Relaxed point defects in ZrW2O8 (P213)

Each is one defect in a periodic cell, named by the atoms that it adds and removes. Nearby atoms may have rearranged, and its site needn't be the most stable one. Unless it was free, the lattice is the bulk crystal's, which may come from another functional.

W in place of one O atom (O63W17Zr8, charge -4), loosely relaxed in r2SCAN:
88
Lattice="9.2094 9.2094 0 9.2094 0 -9.2094 0 9.2094 -9.2094" pbc="T T T"
O 11.992 13.545 -16.663
O 13.908 15.692 -16.49
Zr 11.59 11.492 -16.212
Zr 15.921 16.234 -16.07
O 11.107 9.549 -15.635
O 8.672 7.512 -15.517
O 13.591 11.215 -15.534
O 15.332 18.193 -15.412
W 10.131 8.291 -14.761
O 10.808 11.92 -14.27
O 15.661 15.488 -14.095
O 13.585 13.696 -13.798
O 11.118 7.194 -13.673
O 9.366 9.294 -13.585
O 15.69 10.946 -13.463
O 6.261 10.928 -13.315
W 14.686 14.634 -12.843
W 10.421 12.244 -12.558
O 10.639 14.023 -12.36
O 8.73 11.85 -12.131
O 18.211 12.136 -12.042
O 13.501 15.762 -12.028
O 11.243 4.734 -11.891
O 15.537 13.325 -11.907
Zr 11.434 15.875 -11.874
Zr 11.64 6.839 -11.637
O 6.885 6.728 -11.499
O 11.568 11.396 -11.536
Zr 16.293 11.361 -11.464
Zr 6.775 11.339 -11.287
O 12.021 8.795 -11.121
O 9.665 7.251 -10.995
O 7.699 9.429 -10.921
O 14.325 10.789 -10.912
O 5.018 10.323 -10.698
O 11.243 17.661 -10.698
W 7.975 7.701 -10.547
W 3.4 9.624 -10.11
W 12.88 10.072 -10.086
O 12.025 15.14 -9.922
O 12.137 6.304 -9.651
O 7.474 12.108 -9.589
W 9.888 16.145 -9.623
O 7.321 2.911 -9.528
O 9.332 4.765 -9.357
O 9.095 14.456 -9.139
O 3.951 8.235 -8.996
O 13.585 9.018 -8.927
O 12.061 11.237 -8.94
O 7.587 7.439 -8.823
O 2.831 10.808 -8.794
O 16.166 7.691 -8.692
W 8.376 3.768 -8.322
W 3.391 6.469 -8.235
W 8.235 13.099 -8.203
W 12.285 6.06 -7.873
O 1.745 7.222 -7.725
O 9.657 2.72 -7.594
O 3.033 4.697 -7.483
O 9.752 12.343 -7.504
O 5.056 6.523 -7.38
O 7.638 5.054 -7.26
O 7.163 14.321 -7.348
O 11.149 7.088 -7.045
O 7.181 11.702 -6.979
Zr 11.692 12.055 -7.049
O 7.149 2.417 -6.801
Zr 6.934 6.952 -6.782
O 11.097 9.889 -6.617
O 8.762 7.911 -6.365
O 6.264 8.991 -6.424
O 4.336 2.06 -6.339
W 6.079 10.717 -5.995
W 5.967 1.524 -5.863
W 10.16 8.763 -5.584
O 1.924 3.03 -4.95
O 6.782 6.396 -4.865
O 4.944 4.548 -4.733
O 9.368 9.871 -4.518
O 11.121 7.734 -4.404
W 5.784 5.509 -3.549
W 1.546 3.081 -3.197
O 4.361 6.494 -2.934
O 6.173 4.043 -2.494
O 2.48 1.856 -2.3
O 7.073 6.538 -2.29
O 7.867 9.594 -1.777
W 7.791 7.8 -1.149

W in place of one O atom (O63W17Zr8, charge +3, atomic moments summing to 0.8 μB), loosely relaxed in r2SCAN:
88
Lattice="9.2094 9.2094 0 9.2094 0 -9.2094 0 9.2094 -9.2094" pbc="T T T"
O 14.167 15.601 -16.848
Zr 16.232 16.016 -16.261
Zr 11.514 11.593 -15.909
O 12.097 13.881 -15.773
O 15.542 17.884 -15.602
O 8.843 7.271 -15.542
O 10.913 9.754 -15.424
O 13.562 11.216 -15.417
W 10.063 8.318 -14.629
O 15.475 15.056 -14.498
O 11.158 12.449 -13.842
O 8.944 9.161 -13.652
O 6.352 10.742 -13.575
W 12.056 14.186 -13.584
O 11.055 7.482 -13.369
W 14.652 14.676 -12.95
O 8.891 11.917 -12.264
O 15.256 13.154 -12.283
O 13.085 15.371 -12.162
O 18.019 11.995 -12.142
O 10.678 14.542 -12.098
O 10.737 4.975 -12.007
W 10.545 12.642 -11.866
O 6.448 6.724 -11.705
Zr 6.968 11.453 -11.719
Zr 11.301 16.552 -11.626
Zr 16.088 11.389 -11.51
Zr 11.443 6.841 -11.447
O 9.331 7.3 -11.077
O 7.36 9.403 -11.123
O 11.67 11.564 -11.126
O 2.943 9.008 -10.973
O 14.22 10.822 -10.906
O 5.02 11.181 -10.906
O 11.94 8.71 -10.766
W 7.632 7.703 -10.73
O 9.491 16.566 -10.647
W 3.767 10.321 -9.956
O 9.675 13.17 -10.008
W 12.933 9.984 -9.91
O 7.389 2.898 -9.653
O 7.429 11.805 -9.702
O 11.948 15.719 -9.651
O 11.991 5.918 -9.469
O 9.288 4.785 -9.359
O 7.37 7.465 -8.985
O 4.724 9.302 -8.963
O 16.452 7.661 -8.899
O 13.921 9.019 -8.895
W 8.538 12.752 -8.669
O 12.019 10.917 -8.649
O 2.9 11.289 -8.625
W 8.338 3.786 -8.344
W 3.19 6.157 -7.956
O 7.847 14.302 -8.036
W 12.434 6.081 -7.76
O 4.936 6.504 -7.656
O 9.682 11.967 -7.53
O 12.055 13.637 -7.526
O 9.679 2.974 -7.382
O 7.463 5.059 -7.383
O 11.49 7.445 -7.169
O 7.047 2.235 -7.058
O 7.073 11.786 -7.082
Zr 6.826 6.991 -6.943
O 2.245 7.177 -6.902
Zr 11.619 11.706 -6.815
O 6.35 9 -6.566
O 13.506 10.909 -6.35
O 8.833 7.596 -6.179
O 10.81 9.778 -6.151
W 6.011 1.219 -6.09
W 6.086 10.717 -6.093
W 10.376 8.184 -5.499
O 6.295 6.439 -5.062
O 11.03 12.171 -4.863
O 4.378 4.516 -4.838
O 11.574 6.918 -4.707
O 6.583 10.853 -4.384
W 5.385 5.451 -3.813
O 10.037 8.585 -3.776
W 1.317 3.24 -3.16
O 6.336 4.141 -2.977
O 4.129 6.34 -2.815
O 6.815 6.721 -2.401
O 2.316 2.327 -2.063
O 7.548 9.474 -1.956
W 7.753 7.789 -1.398

W in place of one O atom (O63W17Zr8, charge +1, atomic moments summing to 0.9 μB), loosely relaxed in r2SCAN:
88
Lattice="9.2094 9.2094 0 9.2094 0 -9.2094 0 9.2094 -9.2094" pbc="T T T"
O 16.652 16.817 -18.029
O 14.194 15.563 -17.035
Zr 11.493 11.473 -16.131
Zr 16.075 16.043 -16.102
O 12.038 13.737 -16.045
O 10.894 9.615 -15.699
O 13.48 11.054 -15.5
O 15.496 17.985 -15.513
O 8.748 7.31 -15.374
W 10.037 8.364 -14.642
O 15.122 15.237 -14.476
O 11.243 12.158 -14.115
W 11.847 14.117 -13.862
O 9.077 9.417 -13.69
O 6.466 10.939 -13.584
O 11.048 7.574 -13.362
W 14.128 14.611 -13.049
W 10.747 12.401 -12.262
O 14.953 13.148 -12.308
O 8.965 12.069 -12.232
O 17.964 12.093 -12.194
O 10.764 5.009 -12.068
O 10.961 14.277 -11.951
O 13.486 15.877 -11.926
O 7.017 6.696 -11.706
Zr 7.02 11.475 -11.624
Zr 16.011 11.534 -11.597
Zr 11.512 6.868 -11.483
Zr 11.501 16.247 -11.401
O 11.723 11.374 -11.264
O 2.811 8.962 -11.062
O 7.462 9.485 -11.11
O 5.026 11.096 -11.063
O 16.732 9.6 -10.993
O 9.608 7.478 -10.848
O 12.149 8.669 -10.763
O 14.253 10.854 -10.846
O 9.549 16.664 -10.848
W 7.846 7.778 -10.649
W 3.754 10.235 -10.125
W 13.013 9.984 -9.863
O 7.324 3.019 -9.723
O 7.47 11.989 -9.685
O 11.972 5.939 -9.574
O 9.527 13.747 -9.469
O 12.008 15.597 -9.521
O 9.308 4.806 -9.346
O 4.69 9.212 -9.114
O 7.357 7.442 -8.938
O 14.007 9.098 -8.776
O 2.926 11.245 -8.82
O 11.999 10.94 -8.698
W 8.319 3.774 -8.397
W 8.441 12.895 -8.44
W 12.457 6.016 -7.867
W 3.195 6.028 -7.798
O 7.594 14.244 -7.559
O 9.631 2.835 -7.513
O 4.912 6.418 -7.486
O 7.457 4.988 -7.362
O 9.616 11.943 -7.435
O 12.096 13.519 -7.415
O 7.006 2.26 -7.143
O 11.579 7.314 -7.097
Zr 6.885 6.932 -6.963
O 6.979 11.645 -7.047
O 2.184 7.016 -6.782
Zr 11.538 11.56 -6.82
O 6.292 8.889 -6.537
O 8.86 7.47 -6.408
O 13.493 10.968 -6.282
O 10.905 9.674 -6.239
W 6.011 1.324 -6.054
W 5.996 10.594 -6.067
W 10.223 8.186 -5.481
O 6.477 6.418 -5.008
O 10.981 12.187 -4.897
O 4.551 4.501 -4.818
O 11.26 6.92 -4.498
O 6.47 10.776 -4.352
O 9.457 8.875 -4.105
W 5.51 5.473 -3.778
W 1.281 3.28 -3.207
O 4.198 6.369 -2.875
O 6.415 4.204 -2.846
O 6.806 6.865 -2.321
O 2.285 2.319 -2.154
W 7.818 7.89 -1.341

W in place of one O atom (O63W17Zr8, charge +5, atomic moments summing to 0.9 μB), loosely relaxed in r2SCAN:
88
Lattice="9.2094 9.2094 0 9.2094 0 -9.2094 0 9.2094 -9.2094" pbc="T T T"
O 16.636 16.862 -18.138
O 14.286 15.615 -17.025
Zr 16.239 16.161 -16.269
Zr 11.496 11.583 -15.95
O 12.312 13.815 -16.03
O 8.853 7.315 -15.534
O 10.918 9.73 -15.538
O 13.536 11.025 -15.481
O 15.549 17.95 -15.548
W 10.056 8.378 -14.639
O 15.512 15.096 -14.535
O 11.684 12.388 -13.977
W 12.131 14.129 -13.814
O 8.959 9.278 -13.688
O 15.634 10.827 -13.535
O 6.451 10.853 -13.547
O 11.042 7.547 -13.374
W 14.673 14.798 -13.001
O 13.016 15.75 -12.634
O 15.202 13.272 -12.299
O 17.927 12.019 -12.173
O 8.871 12.077 -12.071
O 11.12 14.187 -12.059
O 10.686 4.971 -12.019
O 6.317 6.823 -11.689
Zr 6.832 11.516 -11.646
Zr 11.39 6.855 -11.492
Zr 16.018 11.432 -11.469
Zr 11.423 16.498 -11.454
O 16.757 9.518 -11.17
W 10.293 12.716 -11.234
O 9.248 7.324 -11.103
O 7.329 9.478 -11.076
O 11.415 11.419 -11.058
O 4.932 11.241 -10.969
O 14.122 10.893 -10.911
O 9.442 16.42 -10.94
W 7.572 7.763 -10.721
O 11.948 8.649 -10.669
O 2.84 8.987 -10.742
W 12.936 9.963 -9.867
W 3.728 10.394 -9.923
O 7.359 2.929 -9.65
O 7.445 11.914 -9.661
O 12.067 5.874 -9.585
O 9.659 13.237 -9.635
O 11.996 15.585 -9.642
O 9.333 4.75 -9.359
O 7.329 7.494 -8.984
O 14.022 9.057 -8.9
O 4.775 9.481 -8.918
O 2.914 11.43 -8.66
O 12.052 10.903 -8.589
W 8.354 3.782 -8.345
W 8.264 12.642 -8.241
W 3.215 6.094 -7.902
W 12.561 6.073 -7.912
O 7.79 14.29 -7.817
O 4.95 6.477 -7.628
O 12.082 13.592 -7.458
O 7.506 5.066 -7.383
O 9.666 11.982 -7.369
O 9.656 2.965 -7.341
O 11.643 7.505 -7.303
O 7.036 2.292 -7.071
O 7.032 11.773 -7.026
Zr 6.848 6.943 -6.929
O 2.259 7.135 -6.896
Zr 11.661 11.675 -6.738
O 6.33 8.944 -6.486
O 10.808 9.748 -6.257
O 13.533 10.921 -6.255
O 8.81 7.688 -6.229
W 6.05 1.294 -6.043
W 6.024 10.624 -6.032
W 10.469 8.084 -5.751
O 11.14 6.274 -5.28
O 6.302 6.427 -5.059
O 4.4 4.47 -4.865
O 11.006 12.111 -4.815
O 10.578 8.301 -3.968
W 5.345 5.458 -3.832
W 1.245 3.231 -3.139
O 6.305 4.204 -2.915
O 4.055 6.35 -2.905
O 6.668 6.811 -2.378
O 2.211 2.295 -2.027
W 7.756 7.806 -1.473

W in place of one O atom (O63W17Zr8, charge -1, atomic moments summing to 0.9 μB), loosely relaxed in r2SCAN:
88
Lattice="9.2094 9.2094 0 9.2094 0 -9.2094 0 9.2094 -9.2094" pbc="T T T"
O 16.805 16.894 -18.127
O 14.295 15.758 -16.872
O 12.268 13.512 -16.202
Zr 11.514 11.506 -16.096
Zr 16.251 16.132 -16.148
O 13.5 10.93 -15.548
O 15.585 18.036 -15.536
O 8.888 7.319 -15.298
O 10.91 9.716 -15.325
O 15.398 15.33 -14.519
W 10.114 8.337 -14.386
W 12.05 14.308 -14.259
O 11.363 12.335 -14.079
O 6.348 10.926 -13.645
O 9.059 9.243 -13.377
W 14.196 14.697 -13.259
O 11.128 7.502 -13.158
O 14.881 13.126 -12.469
W 10.563 12.206 -12.298
O 11.051 14.094 -12.321
O 8.786 11.947 -12.215
O 17.889 12.217 -12.217
O 10.821 4.994 -11.902
O 13.622 15.892 -11.929
O 7.262 6.611 -11.716
Zr 15.93 11.594 -11.674
Zr 6.841 11.398 -11.635
Zr 11.641 16.005 -11.565
O 11.504 11.114 -11.318
O 2.764 8.823 -11.16
Zr 11.583 6.765 -11.066
O 7.345 9.442 -11.093
O 16.766 9.628 -11.095
O 4.874 11.023 -11.07
O 9.639 16.622 -10.979
O 14.141 10.937 -10.948
O 9.704 7.625 -10.672
W 7.908 7.778 -10.63
O 12.368 8.571 -10.417
W 3.641 10.052 -10.152
W 13.051 10.108 -9.766
O 7.26 2.962 -9.74
O 7.334 11.96 -9.717
O 9.464 13.655 -9.691
O 11.991 15.486 -9.555
O 9.245 4.733 -9.437
O 11.863 5.923 -9.256
O 4.642 9.03 -9.203
O 7.343 7.395 -8.959
O 2.751 10.924 -8.792
O 11.952 11.085 -8.702
O 14.204 9.607 -8.579
W 8.391 12.904 -8.57
W 8.291 3.721 -8.435
W 3.196 6.06 -7.813
O 7.634 14.311 -7.725
O 9.608 2.803 -7.535
W 12.561 6.185 -7.5
O 4.941 6.37 -7.544
O 9.566 12.012 -7.517
O 7.474 4.967 -7.394
O 12.025 13.591 -7.334
O 6.915 2.348 -7.142
O 6.958 11.699 -7.07
Zr 6.893 6.889 -6.967
O 11.689 7.667 -7.034
O 2.277 7.15 -6.812
Zr 11.445 11.617 -6.786
O 6.39 8.891 -6.619
O 8.897 7.374 -6.515
O 13.368 10.961 -6.255
O 10.67 9.826 -6.198
W 5.916 1.334 -6.129
W 6.028 10.576 -6.113
W 10.173 8.2 -5.543
O 6.412 6.436 -5.014
O 10.929 12.308 -4.87
O 4.425 4.615 -4.74
O 11.253 7.006 -4.524
O 6.49 10.727 -4.392
O 9.278 8.763 -4.187
W 5.471 5.516 -3.717
W 1.23 3.318 -3.161
O 6.342 4.173 -2.866
O 4.238 6.356 -2.67
O 6.881 6.858 -2.371
O 2.145 2.221 -2.157
W 7.937 7.919 -1.46

W in place of one O atom (O63W17Zr8, charge -3, atomic moments summing to 0.9 μB), loosely relaxed in r2SCAN:
88
Lattice="9.2094 9.2094 0 9.2094 0 -9.2094 0 9.2094 -9.2094" pbc="T T T"
O 11.998 13.536 -16.658
O 13.917 15.688 -16.503
Zr 11.583 11.492 -16.213
Zr 15.925 16.241 -16.078
O 11.097 9.555 -15.631
O 8.677 7.528 -15.517
O 13.592 11.196 -15.539
O 15.33 18.192 -15.406
W 10.119 8.308 -14.741
O 10.81 11.925 -14.27
O 15.677 15.49 -14.102
O 13.597 13.701 -13.819
O 11.107 7.21 -13.657
O 9.353 9.314 -13.572
O 15.674 10.919 -13.465
O 6.255 10.929 -13.307
W 14.698 14.633 -12.858
W 10.41 12.245 -12.56
O 10.637 14.019 -12.348
O 8.717 11.849 -12.141
O 18.197 12.135 -12.065
O 13.517 15.754 -12.031
O 11.22 4.734 -11.889
O 15.545 13.319 -11.924
Zr 11.457 15.868 -11.892
Zr 11.636 6.841 -11.629
O 6.893 6.726 -11.496
O 11.545 11.385 -11.539
Zr 16.29 11.366 -11.457
Zr 6.767 11.345 -11.287
O 12.023 8.791 -11.116
O 9.664 7.256 -10.988
O 7.692 9.431 -10.922
O 14.318 10.799 -10.919
O 5.02 10.332 -10.685
O 11.246 17.642 -10.681
W 7.973 7.705 -10.545
W 3.405 9.622 -10.105
W 12.881 10.075 -10.089
O 12.03 15.157 -9.925
O 12.137 6.297 -9.649
O 7.481 12.096 -9.576
W 9.903 16.173 -9.63
O 7.322 2.898 -9.526
O 9.321 4.763 -9.354
O 9.108 14.476 -9.168
O 3.973 8.248 -8.997
O 13.597 9.032 -8.931
O 12.059 11.236 -8.944
O 7.589 7.436 -8.823
O 2.813 10.812 -8.804
O 16.179 7.707 -8.691
W 8.369 3.765 -8.32
W 3.398 6.447 -8.229
W 8.258 13.122 -8.231
W 12.29 6.052 -7.872
O 1.763 7.213 -7.722
O 9.653 2.726 -7.587
O 3.055 4.677 -7.482
O 9.752 12.364 -7.494
O 5.061 6.526 -7.379
O 7.186 14.324 -7.352
O 7.628 5.048 -7.255
O 11.157 7.08 -7.042
O 7.174 11.69 -6.966
Zr 11.694 12.045 -7.049
O 7.142 2.412 -6.798
Zr 6.942 6.944 -6.78
O 11.09 9.889 -6.621
O 8.753 7.914 -6.365
O 6.243 8.993 -6.433
O 4.334 2.052 -6.333
W 6.077 10.711 -5.993
W 5.965 1.52 -5.856
W 10.161 8.759 -5.587
O 6.779 6.4 -4.858
O 11.129 12.235 -4.948
O 4.956 4.539 -4.724
O 9.374 9.864 -4.516
O 11.129 7.733 -4.407
W 5.784 5.51 -3.545
W 1.533 3.083 -3.202
O 4.352 6.483 -2.938
O 6.168 4.042 -2.481
O 2.459 1.861 -2.301
O 7.069 6.535 -2.282
O 7.86 9.596 -1.788
W 7.793 7.807 -1.155

W in place of one Zr atom (O64W17Zr7, charge +2), relaxed in r2SCAN:
88
Lattice="9.2094 9.2094 0 9.2094 0 -9.2094 0 9.2094 -9.2094" pbc="T T T"
O 16.632 16.734 -18.079
O 14.108 15.493 -16.703
O 12.063 13.309 -16.554
W 11.475 11.474 -16.154
Zr 16.071 16.11 -16.142
O 11.003 9.741 -15.694
O 13.311 11.075 -15.568
O 15.506 18.081 -15.609
O 8.796 7.401 -15.484
W 10.107 8.348 -14.705
O 11.076 12.062 -14.319
O 15.611 15.548 -14.236
O 13.66 13.661 -13.97
O 9.195 9.473 -13.785
O 6.401 10.883 -13.497
O 15.498 10.925 -13.522
O 10.967 7.467 -13.395
W 14.653 14.654 -12.975
W 10.631 12.397 -12.56
O 8.914 12.029 -12.242
O 18.08 12.021 -12.124
O 10.927 14.105 -12.129
O 13.39 15.611 -12.082
O 10.883 4.921 -12.017
O 15.546 13.393 -12.018
O 6.803 6.811 -11.609
Zr 16.109 11.488 -11.558
O 11.601 11.397 -11.534
Zr 6.968 11.5 -11.543
Zr 11.485 16.07 -11.518
Zr 11.498 6.876 -11.45
O 7.546 9.532 -11.054
O 2.935 8.794 -11.018
O 16.734 9.551 -10.996
O 5.023 10.967 -10.951
O 9.528 7.364 -10.875
O 12.057 8.775 -10.942
O 14.224 11 -10.923
O 9.547 16.631 -10.897
W 7.811 7.813 -10.607
W 3.713 10.106 -10.071
W 12.967 10.053 -10.007
O 7.404 2.937 -9.625
O 7.477 12.057 -9.644
O 12.028 6.182 -9.503
O 12.018 15.509 -9.545
O 9.432 13.947 -9.333
O 9.476 4.634 -9.223
O 13.946 9.086 -8.986
O 7.366 7.548 -8.888
O 4.633 9.193 -8.946
O 11.998 11.015 -8.808
O 2.724 11.001 -8.679
W 8.412 12.967 -8.366
W 8.35 3.714 -8.312
W 12.398 5.86 -7.787
W 3.195 6.051 -7.816
O 7.47 5.024 -7.452
O 4.924 6.401 -7.537
O 9.742 2.723 -7.417
O 9.613 11.998 -7.406
O 7.496 14.224 -7.42
O 12.049 13.569 -7.35
O 7.168 2.355 -6.978
O 6.889 11.601 -7.016
Zr 6.878 6.968 -6.92
O 2.235 7.166 -6.85
Zr 11.555 11.554 -6.865
O 11.405 6.888 -6.813
O 8.778 7.475 -6.361
O 6.181 8.914 -6.39
O 11.016 9.612 -6.421
O 13.57 11.071 -6.374
W 6.051 1.393 -6.017
W 5.861 10.63 -6.021
W 10.055 8.412 -5.452
O 6.416 6.338 -5.029
O 11.07 12.048 -4.851
O 4.464 4.463 -4.746
O 9.087 9.433 -4.473
O 10.998 7.495 -4.194
W 5.453 5.454 -3.756
W 1.392 3.192 -3.16
O 4.179 6.415 -2.872
O 6.338 4.182 -2.793
O 6.815 6.825 -2.39
O 2.354 2.228 -2.046
W 7.823 7.826 -1.385
